Relaxed structures from a DFT study of InMe3 adsorbed on bare bixbyite In2O3(111)

They can include metastable forms and reference structures, such as a clean host or a free molecule. Learned potentials proposed many of the starting structures, and made any amorphous part.

A slab (C3H9In49O72), relaxed in r2SCAN+rVV10 with the first 40 atoms held:
133
Lattice="14.3236 0 0 -7.1618 12.4046 0 0 0 29" pbc="T T F"
O -0.072 6.263 5
O 1.769 9.211 5
O -1.705 9.331 5
O 3.417 6.011 5.369
O -3.668 6.436 5.37
O 0.243 12.359 5.369
O 10.505 0.03 5.508
O 8.788 2.981 5.468
O 1.933 3.287 5.507
O 5.347 3.3 5.468
O 7.343 6.12 5.468
O 9.039 9.083 5.508
In -0.003 8.268 5.784
In 6.966 1.944 5.857
In 9.152 5.06 5.857
In 5.36 5.396 5.857
In -1.804 5.543 5.966
In 3.259 8.071 5.965
In -1.462 11.191 5.966
In 10.611 2.016 6.104
In 3.6 2.203 6.105
In 1.517 5.307 6.093
In 7.268 8.181 6.105
In -3.327 8.433 6.094
In 1.802 11.065 6.093
In 0.326 2.225 6.333
In -5.4 11.005 6.333
In 5.066 11.575 6.333
O 1.904 0.682 6.372
O 12.775 1.308 6.37
O 6.798 10.41 6.373
O 5.116 0.781 6.595
O 11.085 4.04 6.595
O 5.277 7.579 6.595
O -0.346 4.232 6.854
O 3.665 9.989 6.854
O -3.326 10.585 6.854
O 1.596 7.308 7.069
O -1.633 7.364 7.07
O 0.03 10.133 7.069
O 5.447 5.048 7.949
O 7.226 2.192 7.954
O 8.808 5.148 7.957
O 10.521 1.806 8.23
O 3.481 2.4 8.223
O 7.487 8.196 8.232
O 1.92 4.864 8.381
O -3.92 8.299 8.369
O 1.98 11.636 8.373
O 0.306 1.997 8.456
O -5.604 11.15 8.464
O 5.319 11.666 8.492
In 2.063 0.837 8.767
In 5.357 1.291 8.75
In 12.583 1.363 8.794
In 10.529 3.988 8.754
In 5.606 7.124 8.755
In 6.899 10.192 8.902
In -0.013 4.134 8.976
In 7.162 4.128 8.962
In -3.614 10.329 8.997
In 3.588 10.331 8.976
In 1.729 6.907 9.121
In -2.057 7.444 9.119
In 0.294 10.448 9.123
In 8.719 1.136 9.189
In 3.797 4.294 9.18
In 8.965 6.972 9.193
O -0.322 6.266 9.488
O 1.872 8.993 9.478
O -1.594 9.54 9.499
O -1.937 3.39 9.579
O 5.209 9.04 9.611
O -3.252 12.383 9.554
O 6.833 0.065 9.715
O 10.868 5.871 9.702
O 3.801 6.475 9.706
O 5.518 3.115 9.973
O 8.873 3.204 9.985
O 7.074 6.041 9.973
O 1.608 0.937 10.797
O 12.735 0.983 10.86
O 7.306 10.417 10.98
O 0.302 3.995 11.127
O -3.898 10.166 11.137
O 3.489 10.668 11.09
O 3.22 4.25 11.317
O 9.17 7.431 11.292
O 9.053 0.682 11.353
In -0.353 6.05 11.62
O 1.524 6.948 11.567
O -1.93 7.59 11.571
In 2.071 9.096 11.615
In -1.82 9.676 11.637
O 0.337 10.255 11.576
In 7.057 0.074 11.844
In 10.699 6.076 11.839
In 3.709 6.256 11.841
In -3.824 12.27 11.803
In 1.826 2.736 11.919
In -1.532 2.963 11.86
In 5.378 9.542 11.861
In 7.155 12.353 11.924
In 11.062 0.171 11.964
In 8.973 2.856 12.087
In 5.198 3.216 12.07
In 7.352 6.287 12.073
In 8.723 9.354 12.319
O -1.953 4.979 12.444
O 3.688 1.848 12.478
O 6.989 2.135 12.477
O 8.974 4.936 12.485
O 5.516 5.267 12.479
O 3.777 8.233 12.453
O -1.884 11.605 12.455
O 10.926 2.224 12.588
O 6.835 8.219 12.596
O 5.427 11.442 12.863
O 0.141 1.94 13.014
O -5.473 11.798 13.122
C -4.554 8.915 14.188
H -4.313 7.854 14.296
H -3.639 9.507 14.261
In 1.106 0.778 14.733
H 2.552 3.109 14.869
H -5.212 9.202 15.008
H 3.643 1.741 15.116
H 6.082 11.625 15.101
C 2.662 2.141 15.365
C 6.736 12.128 15.812
H 13.32 0.423 16.416
H 2.588 2.305 16.441
H 7.2 11.394 16.473

A slab (C3H9In49O72), relaxed in r2SCAN+rVV10 with the first 40 atoms held:
133
Lattice="14.3236 0 0 -7.1618 12.4046 0 0 0 29" pbc="T T F"
O -0.072 6.263 5
O 1.769 9.211 5
O -1.705 9.331 5
O 3.417 6.011 5.369
O -3.668 6.436 5.37
O 0.243 12.359 5.369
O 10.505 0.03 5.508
O 8.788 2.981 5.468
O 1.933 3.287 5.507
O 5.347 3.3 5.468
O 7.343 6.12 5.468
O 9.039 9.083 5.508
In -0.003 8.268 5.784
In 6.966 1.944 5.857
In 9.152 5.06 5.857
In 5.36 5.396 5.857
In -1.804 5.543 5.966
In 3.259 8.071 5.965
In -1.462 11.191 5.966
In 10.611 2.016 6.104
In 3.6 2.203 6.105
In 1.517 5.307 6.093
In 7.268 8.181 6.105
In -3.327 8.433 6.094
In 1.802 11.065 6.093
In 0.326 2.225 6.333
In -5.4 11.005 6.333
In 5.066 11.575 6.333
O 1.904 0.682 6.372
O 12.775 1.308 6.37
O 6.798 10.41 6.373
O 5.116 0.781 6.595
O 11.085 4.04 6.595
O 5.277 7.579 6.595
O -0.346 4.232 6.854
O 3.665 9.989 6.854
O -3.326 10.585 6.854
O 1.596 7.308 7.069
O -1.633 7.364 7.07
O 0.03 10.133 7.069
O 7.224 2.193 7.949
O 5.456 5.054 7.957
O 8.808 5.162 7.954
O 10.5 1.815 8.223
O 3.476 2.386 8.232
O 7.494 8.209 8.23
O 1.93 4.86 8.369
O -3.91 8.302 8.373
O 1.984 11.635 8.381
O 0.302 1.976 8.464
O -5.605 11.178 8.492
O 5.274 11.672 8.456
In 5.346 1.293 8.755
In 12.562 1.368 8.767
In 10.522 3.993 8.75
In 5.6 7.124 8.754
In 6.846 10.216 8.793
In 2.042 0.879 8.902
In 0.019 4.111 8.997
In 7.162 4.139 8.962
In -3.584 10.347 8.976
In 3.583 10.326 8.975
In 1.738 6.901 9.118
In -2.039 7.435 9.124
In 0.31 10.448 9.121
In 8.701 1.141 9.18
In 3.798 4.278 9.193
In 8.976 6.983 9.189
O -0.307 6.254 9.499
O 1.891 8.993 9.488
O -1.567 9.53 9.478
O -1.941 3.397 9.554
O 5.19 9.032 9.579
O -3.277 12.396 9.612
O 6.811 0.055 9.706
O 10.846 5.885 9.715
O 3.8 6.476 9.702
O 5.55 3.105 9.973
O 8.862 3.221 9.973
O 7.107 6.082 9.985
O 12.703 0.924 10.797
O 7.1 10.537 10.86
O 1.644 1.119 10.981
O 0.302 3.945 11.137
O -3.826 10.092 11.09
O 3.546 10.668 11.127
O 9.028 0.663 11.316
O 3.299 4.226 11.292
O 9.202 7.499 11.353
In -0.313 5.99 11.637
O 1.548 6.938 11.572
O -1.893 7.569 11.576
In 2.094 9.074 11.62
In -1.756 9.65 11.615
O 0.377 10.251 11.567
In 7.046 0.084 11.841
In -1.557 2.957 11.804
In 10.726 6.074 11.844
In 3.707 6.227 11.839
In 0.043 0.02 11.924
In 11.036 0.214 11.918
In 5.357 9.596 11.859
In -3.796 12.292 11.861
In 8.64 9.494 11.963
In 8.934 2.893 12.07
In 5.198 3.223 12.073
In 7.359 6.343 12.087
In 1.856 2.877 12.32
O 3.822 8.224 12.444
O 6.999 2.143 12.479
O 10.874 2.269 12.478
O -1.952 4.97 12.455
O 8.976 4.985 12.477
O 5.557 5.304 12.485
O -1.862 11.559 12.454
O 3.783 1.81 12.596
O 6.929 8.35 12.588
O -5.466 11.384 12.862
O 5.406 11.556 13.014
O -0.324 1.765 13.123
C 1.71 4.003 14.188
H 0.74 4.5 14.259
H 2.509 4.742 14.298
In 13.093 0.566 14.734
H 10.352 0.665 14.878
H 1.79 3.291 15.009
H 11 2.293 15.112
H -5.956 11.846 15.098
C 11.14 1.245 15.368
C -6.718 12.159 15.81
H 11.038 1.106 16.445
H 7.285 11.305 16.407
H 0.85 0.516 16.477

A slab (C3H9In49O72), relaxed in r2SCAN+rVV10 with the first 40 atoms held:
133
Lattice="14.3236 0 0 -7.1618 12.4046 0 0 0 29" pbc="T T F"
O -0.072 6.263 5
O 1.769 9.211 5
O -1.705 9.331 5
O 3.417 6.011 5.369
O -3.668 6.436 5.37
O 0.243 12.359 5.369
O 10.505 0.03 5.508
O 8.788 2.981 5.468
O 1.933 3.287 5.507
O 5.347 3.3 5.468
O 7.343 6.12 5.468
O 9.039 9.083 5.508
In -0.003 8.268 5.784
In 6.966 1.944 5.857
In 9.152 5.06 5.857
In 5.36 5.396 5.857
In -1.804 5.543 5.966
In 3.259 8.071 5.965
In -1.462 11.191 5.966
In 10.611 2.016 6.104
In 3.6 2.203 6.105
In 1.517 5.307 6.093
In 7.268 8.181 6.105
In -3.327 8.433 6.094
In 1.802 11.065 6.093
In 0.326 2.225 6.333
In -5.4 11.005 6.333
In 5.066 11.575 6.333
O 1.904 0.682 6.372
O 12.775 1.308 6.37
O 6.798 10.41 6.373
O 5.116 0.781 6.595
O 11.085 4.04 6.595
O 5.277 7.579 6.595
O -0.346 4.232 6.854
O 3.665 9.989 6.854
O -3.326 10.585 6.854
O 1.596 7.308 7.069
O -1.633 7.364 7.07
O 0.03 10.133 7.069
O 5.447 5.048 7.949
O 7.226 2.192 7.955
O 8.808 5.148 7.957
O 10.521 1.806 8.23
O 3.481 2.399 8.223
O 7.487 8.196 8.232
O 1.92 4.864 8.381
O -3.92 8.299 8.369
O 1.98 11.635 8.373
O 0.306 1.997 8.456
O -5.603 11.15 8.464
O 5.319 11.666 8.492
In 2.063 0.837 8.767
In 5.357 1.291 8.75
In 12.583 1.363 8.794
In 10.529 3.988 8.754
In 5.606 7.124 8.755
In 6.899 10.191 8.901
In -0.013 4.133 8.976
In 7.162 4.128 8.962
In -3.613 10.329 8.997
In 3.588 10.331 8.976
In 1.729 6.907 9.121
In -2.057 7.444 9.119
In 0.294 10.448 9.123
In 8.719 1.135 9.189
In 3.797 4.294 9.18
In 8.965 6.972 9.193
O -0.322 6.266 9.488
O 1.872 8.992 9.479
O -1.594 9.539 9.499
O -1.937 3.389 9.579
O 5.209 9.04 9.611
O -3.252 12.383 9.554
O 6.833 0.065 9.715
O 10.868 5.871 9.702
O 3.801 6.474 9.706
O 5.518 3.115 9.974
O 8.873 3.204 9.985
O 7.073 6.041 9.973
O 1.609 0.936 10.798
O 12.735 0.983 10.861
O 7.306 10.416 10.98
O 0.302 3.994 11.127
O -3.898 10.165 11.137
O 3.489 10.668 11.089
O 3.22 4.25 11.317
O 9.17 7.431 11.291
O 9.053 0.682 11.353
In -0.353 6.049 11.621
O 1.525 6.948 11.567
O -1.93 7.59 11.571
In 2.071 9.095 11.615
In -1.82 9.676 11.637
O 0.337 10.255 11.576
In 7.057 0.073 11.845
In 10.699 6.077 11.839
In 3.709 6.256 11.841
In -3.824 12.269 11.804
In 1.827 2.735 11.918
In -1.532 2.963 11.86
In 5.379 9.541 11.86
In 7.155 12.352 11.924
In 11.062 0.17 11.964
In 8.973 2.856 12.087
In 5.198 3.216 12.07
In 7.352 6.287 12.073
In 8.724 9.355 12.321
O -1.953 4.978 12.444
O 3.688 1.847 12.478
O 6.989 2.134 12.478
O 8.974 4.935 12.485
O 5.516 5.267 12.479
O 3.778 8.233 12.453
O -1.884 11.605 12.455
O 10.926 2.224 12.589
O 6.836 8.22 12.597
O 5.427 11.441 12.862
O 0.144 1.938 13.016
O -5.474 11.791 13.121
C -4.549 8.909 14.186
H -4.304 7.848 14.289
H -3.635 9.503 14.261
In 1.105 0.769 14.734
H 2.582 3.08 14.892
H -5.205 9.188 15.009
H 3.655 1.694 15.113
H 6.067 11.635 15.094
C 2.681 2.104 15.374
C 6.719 12.136 15.807
H 13.304 0.439 16.403
H 2.616 2.253 16.453
H 7.172 11.403 16.475

A slab (C3H9In49O72), relaxed in r2SCAN+rVV10 with the first 40 atoms held:
133
Lattice="14.3236 0 0 -7.1618 12.4046 0 0 0 29" pbc="T T F"
O -0.072 6.263 5
O 1.769 9.211 5
O -1.705 9.331 5
O 3.417 6.011 5.369
O -3.668 6.436 5.37
O 0.243 12.359 5.369
O 10.505 0.03 5.508
O 8.788 2.981 5.468
O 1.933 3.287 5.507
O 5.347 3.3 5.468
O 7.343 6.12 5.468
O 9.039 9.083 5.508
In -0.003 8.268 5.784
In 6.966 1.944 5.857
In 9.152 5.06 5.857
In 5.36 5.396 5.857
In -1.804 5.543 5.966
In 3.259 8.071 5.965
In -1.462 11.191 5.966
In 10.611 2.016 6.104
In 3.6 2.203 6.105
In 1.517 5.307 6.093
In 7.268 8.181 6.105
In -3.327 8.433 6.094
In 1.802 11.065 6.093
In 0.326 2.225 6.333
In -5.4 11.005 6.333
In 5.066 11.575 6.333
O 1.904 0.682 6.372
O 12.775 1.308 6.37
O 6.798 10.41 6.373
O 5.116 0.781 6.595
O 11.085 4.04 6.595
O 5.277 7.579 6.595
O -0.346 4.232 6.854
O 3.665 9.989 6.854
O -3.326 10.585 6.854
O 1.596 7.308 7.069
O -1.633 7.364 7.07
O 0.03 10.133 7.069
O 7.218 2.203 7.965
O 5.456 5.042 7.964
O 8.806 5.161 7.969
O 10.522 1.816 8.247
O 3.476 2.387 8.239
O 7.485 8.199 8.244
O 1.928 4.869 8.393
O -3.912 8.295 8.389
O 1.978 11.641 8.396
O 0.304 1.988 8.483
O -5.6 11.14 8.489
O 5.275 11.677 8.488
In 10.523 3.998 8.748
In 5.602 7.103 8.736
In 2.061 0.827 8.775
In 5.35 1.286 8.752
In 12.581 1.359 8.79
In 6.847 10.207 8.774
In 0 4.141 8.972
In 7.162 4.135 8.982
In -3.573 10.332 8.978
In 3.565 10.334 8.969
In 1.745 6.919 9.116
In -2.046 7.431 9.115
In 0.292 10.456 9.116
In 8.698 1.155 9.175
In 3.805 4.286 9.181
In 8.972 6.975 9.199
O -0.304 6.272 9.528
O 1.882 9.009 9.536
O -1.568 9.518 9.524
O -1.938 3.381 9.603
O 5.169 9.017 9.561
O -3.264 12.381 9.603
O 6.815 0.057 9.727
O 10.861 5.876 9.744
O 3.802 6.469 9.733
O 5.52 3.105 10.006
O 8.873 3.228 10.006
O 7.091 6.071 10.009
O 12.741 0.937 10.909
O 1.633 0.953 10.853
O 7.068 10.525 10.876
O 0.311 3.985 11.14
O -3.855 10.105 11.118
O 3.593 10.687 11.158
O 9.019 0.711 11.33
O 3.258 4.23 11.332
O 9.181 7.486 11.364
O 1.555 6.949 11.645
O 0.362 10.284 11.642
In -0.329 6.057 11.662
O -1.918 7.576 11.651
In 2.067 9.096 11.669
In 5.356 9.459 11.729
In -1.767 9.656 11.658
In -1.587 3.002 11.789
In -3.815 12.248 11.846
In 7.032 0.084 11.859
In 10.992 0.233 11.896
In 1.849 2.765 11.92
In 10.723 6.083 11.874
In 3.701 6.25 11.863
In -7.1 12.397 11.944
In 8.625 9.471 11.979
In 8.935 2.89 12.101
In 5.181 3.211 12.103
In 7.354 6.309 12.107
O 6.972 2.137 12.527
O -1.931 4.968 12.499
O 8.986 4.972 12.529
O 5.522 5.293 12.524
O 3.807 8.248 12.492
O -1.902 11.586 12.484
O 3.634 1.844 12.627
O 10.908 2.225 12.626
O 6.915 8.328 12.62
O -5.519 11.378 12.933
O 0.058 1.974 13.022
O 5.431 11.515 13.078
C 5.529 11.392 14.493
H 6.544 11.092 14.778
H 11.757 2.652 14.933
H 4.831 10.638 14.869
H 5.275 12.344 14.986
In 0.008 1.936 15.122
H -5.341 12.402 15.152
H 2.652 1.544 15.285
H -1.619 4.043 15.455
C 12.537 2.978 15.624
C 1.818 0.957 15.674
H 1.918 0.824 16.749
H 12.236 2.814 16.657

A slab (C3H9In49O72), relaxed in r2SCAN+rVV10 with the first 40 atoms held:
133
Lattice="14.3236 0 0 -7.1618 12.4046 0 0 0 29" pbc="T T F"
O -0.072 6.263 5
O 1.769 9.211 5
O -1.705 9.331 5
O 3.417 6.011 5.369
O -3.668 6.436 5.37
O 0.243 12.359 5.369
O 10.505 0.03 5.508
O 8.788 2.981 5.468
O 1.933 3.287 5.507
O 5.347 3.3 5.468
O 7.343 6.12 5.468
O 9.039 9.083 5.508
In -0.003 8.268 5.784
In 6.966 1.944 5.857
In 9.152 5.06 5.857
In 5.36 5.396 5.857
In -1.804 5.543 5.966
In 3.259 8.071 5.965
In -1.462 11.191 5.966
In 10.611 2.016 6.104
In 3.6 2.203 6.105
In 1.517 5.307 6.093
In 7.268 8.181 6.105
In -3.327 8.433 6.094
In 1.802 11.065 6.093
In 0.326 2.225 6.333
In -5.4 11.005 6.333
In 5.066 11.575 6.333
O 1.904 0.682 6.372
O 12.775 1.308 6.37
O 6.798 10.41 6.373
O 5.116 0.781 6.595
O 11.085 4.04 6.595
O 5.277 7.579 6.595
O -0.346 4.232 6.854
O 3.665 9.989 6.854
O -3.326 10.585 6.854
O 1.596 7.308 7.069
O -1.633 7.364 7.07
O 0.03 10.133 7.069
O 5.466 5.029 7.939
O 7.217 2.186 7.957
O 8.798 5.142 7.952
O 10.518 1.816 8.228
O 3.469 2.381 8.233
O 7.495 8.21 8.229
O 1.921 4.874 8.364
O -3.897 8.285 8.372
O 1.979 11.658 8.36
O 0.301 2.001 8.478
O -5.596 11.133 8.469
O 5.287 11.684 8.466
In 10.513 3.983 8.738
In 5.609 7.127 8.738
In 2.042 0.823 8.82
In 5.348 1.284 8.757
In 12.579 1.36 8.801
In 6.851 10.218 8.828
In 7.153 4.127 8.964
In -0.01 4.188 8.99
In -3.574 10.323 8.975
In 3.581 10.346 8.969
In 1.727 6.919 9.138
In -2.026 7.413 9.142
In 0.304 10.453 9.115
In 8.716 1.137 9.184
In 3.792 4.285 9.169
In 8.969 6.977 9.171
O 1.887 9.037 9.441
O -1.562 9.517 9.501
O -1.944 3.403 9.565
O -0.325 6.273 9.611
O 5.184 9.036 9.578
O -3.251 12.37 9.578
O 6.841 0.063 9.729
O 10.835 5.863 9.691
O 3.845 6.438 9.668
O 5.515 3.107 9.983
O 8.864 3.189 9.978
O 7.096 6.068 9.963
O 1.612 0.894 10.865
O 12.612 0.974 10.878
O 7.112 10.555 10.883
O 0.294 4.059 11.12
O -3.846 10.078 11.093
O 3.494 10.696 11.096
O 3.222 4.218 11.321
O 9.171 7.495 11.323
O 9.058 0.714 11.39
O 1.685 6.991 11.363
O -1.967 7.524 11.59
In 2.113 9.095 11.588
In -1.777 9.618 11.633
O 0.359 10.244 11.596
In -1.5 2.947 11.722
In 10.68 6.075 11.796
In 3.718 6.271 11.798
In -3.842 12.229 11.848
In 7.043 0.05 11.853
In 1.789 2.732 11.949
In -0.226 6.077 11.885
In 5.352 9.61 11.861
In 11.029 0.176 12.041
In 8.615 9.482 11.977
In 8.885 2.862 12.073
In 5.135 3.203 12.074
In 7.319 6.334 12.061
In 7.155 12.392 12.153
O 8.913 4.952 12.375
O -1.895 11.555 12.443
O 6.933 2.114 12.484
O 5.513 5.281 12.461
O 3.837 8.254 12.463
O 3.638 1.824 12.571
O -2.221 4.774 12.598
O 6.915 8.321 12.583
O 10.844 2.276 12.805
O 0.042 1.987 12.886
O -5.468 11.339 12.945
O 5.385 11.474 12.967
C 0.163 6.192 14.03
H 1.02 6.829 14.255
In 11.381 3.712 14.442
H 0.352 5.185 14.406
H -0.722 6.583 14.534
H -0.478 2.612 14.938
H 8.696 4.119 14.98
H 9.525 5.67 14.995
C 9.611 4.624 15.289
C -1.286 2.95 15.583
H 12.672 2.107 16.173
H -0.944 3.73 16.262
H 9.695 4.57 16.376

A slab (C3H9In49O72), relaxed in r2SCAN+rVV10 with the first 40 atoms held:
133
Lattice="14.3236 0 0 -7.1618 12.4046 0 0 0 29" pbc="T T F"
O -0.072 6.263 5
O 1.769 9.211 5
O -1.705 9.331 5
O 3.417 6.011 5.369
O -3.668 6.436 5.37
O 0.243 12.359 5.369
O 10.505 0.03 5.508
O 8.788 2.981 5.468
O 1.933 3.287 5.507
O 5.347 3.3 5.468
O 7.343 6.12 5.468
O 9.039 9.083 5.508
In -0.003 8.268 5.784
In 6.966 1.944 5.857
In 9.152 5.06 5.857
In 5.36 5.396 5.857
In -1.804 5.543 5.966
In 3.259 8.071 5.965
In -1.462 11.191 5.966
In 10.611 2.016 6.104
In 3.6 2.203 6.105
In 1.517 5.307 6.093
In 7.268 8.181 6.105
In -3.327 8.433 6.094
In 1.802 11.065 6.093
In 0.326 2.225 6.333
In -5.4 11.005 6.333
In 5.066 11.575 6.333
O 1.904 0.682 6.372
O 12.775 1.308 6.37
O 6.798 10.41 6.373
O 5.116 0.781 6.595
O 11.085 4.04 6.595
O 5.277 7.579 6.595
O -0.346 4.232 6.854
O 3.665 9.989 6.854
O -3.326 10.585 6.854
O 1.596 7.308 7.069
O -1.633 7.364 7.07
O 0.03 10.133 7.069
O 5.447 5.047 7.949
O 7.226 2.192 7.955
O 8.807 5.148 7.957
O 10.521 1.806 8.229
O 3.481 2.399 8.223
O 7.487 8.195 8.232
O 1.92 4.864 8.381
O -3.921 8.299 8.369
O 1.98 11.636 8.374
O 0.307 1.997 8.456
O -5.603 11.15 8.464
O 5.319 11.666 8.492
In 2.063 0.837 8.766
In 5.357 1.291 8.75
In 12.582 1.364 8.793
In 10.529 3.989 8.754
In 5.605 7.124 8.755
In 6.898 10.191 8.899
In -0.013 4.134 8.976
In 7.162 4.128 8.963
In -3.614 10.329 8.997
In 3.588 10.331 8.976
In 1.729 6.907 9.121
In -2.057 7.445 9.119
In 0.294 10.448 9.123
In 8.72 1.136 9.19
In 3.797 4.294 9.18
In 8.965 6.973 9.194
O -0.322 6.266 9.488
O 1.872 8.992 9.479
O -1.594 9.54 9.499
O -1.937 3.39 9.578
O 5.208 9.04 9.611
O -3.252 12.384 9.555
O 6.833 0.065 9.716
O 10.868 5.872 9.703
O 3.801 6.474 9.706
O 5.517 3.114 9.975
O 8.873 3.204 9.985
O 7.073 6.042 9.974
O 1.61 0.937 10.797
O 12.733 0.985 10.858
O 7.306 10.413 10.976
O 0.301 3.995 11.127
O -3.897 10.166 11.137
O 3.488 10.668 11.09
O 3.22 4.249 11.317
O 9.169 7.432 11.292
O 9.054 0.682 11.354
In -0.353 6.05 11.621
O 1.525 6.948 11.568
O -1.93 7.59 11.571
In 2.071 9.096 11.616
In -1.82 9.677 11.638
O 0.337 10.255 11.577
In 7.058 0.074 11.845
In 10.698 6.078 11.84
In 3.709 6.256 11.841
In -3.824 12.27 11.805
In 1.826 2.735 11.919
In -1.533 2.963 11.859
In 5.38 9.543 11.861
In 7.153 12.35 11.914
In 11.063 0.17 11.966
In 8.973 2.856 12.088
In 5.197 3.215 12.071
In 7.352 6.289 12.074
In 8.725 9.357 12.322
O -1.954 4.979 12.443
O 3.685 1.848 12.485
O 6.989 2.134 12.478
O 8.974 4.936 12.485
O 5.516 5.267 12.48
O 3.778 8.233 12.453
O -1.884 11.606 12.456
O 10.927 2.224 12.592
O 6.837 8.222 12.601
O 5.432 11.443 12.861
O 0.142 1.937 13.013
O -5.479 11.783 13.115
C -4.544 8.91 14.185
H -4.29 7.851 14.285
H -3.635 9.512 14.261
In 1.076 0.749 14.728
H 2.564 3.043 14.933
H -5.202 9.181 15.011
H 3.63 1.647 15.126
C 2.66 2.058 15.397
H 6.536 11.128 15.352
H 12.873 0.265 15.582
C 6.644 12.134 15.752
H 2.598 2.187 16.479
H 6.847 12.092 16.823

A slab (C3H9In49O72), relaxed in r2SCAN+rVV10 with the first 40 atoms held:
133
Lattice="14.3236 0 0 -7.1618 12.4046 0 0 0 29" pbc="T T F"
O -0.072 6.263 5
O 1.769 9.211 5
O -1.705 9.331 5
O 3.417 6.011 5.369
O -3.668 6.436 5.37
O 0.243 12.359 5.369
O 10.505 0.03 5.508
O 8.788 2.981 5.468
O 1.933 3.287 5.507
O 5.347 3.3 5.468
O 7.343 6.12 5.468
O 9.039 9.083 5.508
In -0.003 8.268 5.784
In 6.966 1.944 5.857
In 9.152 5.06 5.857
In 5.36 5.396 5.857
In -1.804 5.543 5.966
In 3.259 8.071 5.965
In -1.462 11.191 5.966
In 10.611 2.016 6.104
In 3.6 2.203 6.105
In 1.517 5.307 6.093
In 7.268 8.181 6.105
In -3.327 8.433 6.094
In 1.802 11.065 6.093
In 0.326 2.225 6.333
In -5.4 11.005 6.333
In 5.066 11.575 6.333
O 1.904 0.682 6.372
O 12.775 1.308 6.37
O 6.798 10.41 6.373
O 5.116 0.781 6.595
O 11.085 4.04 6.595
O 5.277 7.579 6.595
O -0.346 4.232 6.854
O 3.665 9.989 6.854
O -3.326 10.585 6.854
O 1.596 7.308 7.069
O -1.633 7.364 7.07
O 0.03 10.133 7.069
O 7.218 2.183 7.964
O 5.456 5.054 7.957
O 8.801 5.158 7.951
O 10.519 1.815 8.231
O 3.48 2.375 8.237
O 7.486 8.207 8.235
O 1.935 4.861 8.368
O -3.92 8.289 8.362
O 1.968 11.645 8.365
O 0.306 1.987 8.465
O -5.597 11.139 8.469
O 5.278 11.681 8.471
In 10.529 3.988 8.749
In 2.047 0.828 8.809
In 5.37 1.274 8.782
In 12.578 1.363 8.835
In 5.6 7.127 8.755
In 6.847 10.219 8.829
In -0.001 4.131 8.973
In 7.161 4.136 8.969
In -3.589 10.325 8.962
In 3.572 10.342 8.977
In 1.742 6.905 9.113
In -2.051 7.433 9.114
In 0.3 10.468 9.13
In 8.717 1.146 9.197
In 3.795 4.276 9.188
In 8.967 6.975 9.188
O -0.307 6.275 9.476
O 1.885 8.989 9.468
O -1.584 9.534 9.455
O -1.934 3.403 9.582
O 5.177 9.033 9.584
O -3.252 12.367 9.58
O 10.843 5.879 9.707
O 3.804 6.449 9.715
O 6.84 0.07 9.81
O 5.511 3.122 9.976
O 8.87 3.245 9.977
O 7.1 6.074 9.989
O 1.621 0.913 10.86
O 12.736 0.966 10.886
O 7.132 10.543 10.879
O 0.348 4.031 11.094
O -3.827 10.091 11.093
O 3.482 10.681 11.108
O 9.127 0.735 11.29
O 9.206 7.498 11.345
O 3.247 4.219 11.358
O -1.917 7.568 11.534
O 0.33 10.209 11.514
In -0.326 6.038 11.61
O 1.548 6.949 11.58
In 2.09 9.08 11.601
In -1.767 9.642 11.584
In 10.726 6.067 11.835
In 3.716 6.245 11.844
In -3.86 12.246 11.792
In -1.511 2.965 11.865
In 5.351 9.607 11.854
In 7.219 0.052 11.98
In 11.076 0.207 11.996
In 1.811 2.728 11.979
In 8.62 9.48 11.979
In 8.989 2.895 12.073
In 5.194 3.202 12.076
In 7.358 6.328 12.088
In 0.003 0.002 12.161
O -1.928 4.986 12.446
O 3.814 8.232 12.443
O 7.008 2.186 12.451
O 8.987 4.988 12.487
O 5.539 5.289 12.481
O -1.905 11.585 12.478
O 3.681 1.814 12.564
O 10.923 2.275 12.611
O 6.916 8.318 12.583
O -5.443 11.345 12.942
O 0.088 2.003 12.955
O 5.399 11.46 12.951
H 1.782 11.403 13.676
H -0.545 8.943 14.137
C 1.007 12.024 14.143
H 8.556 0.632 14.284
H -2.308 8.945 14.406
In -1.361 11.521 14.6
C -1.353 9.357 14.748
H 4.231 1.24 15.002
H 0.964 11.61 15.163
H 5.878 1.63 15.54
C 5.088 0.881 15.572
H -1.204 9.006 15.77
H 4.797 0.697 16.605
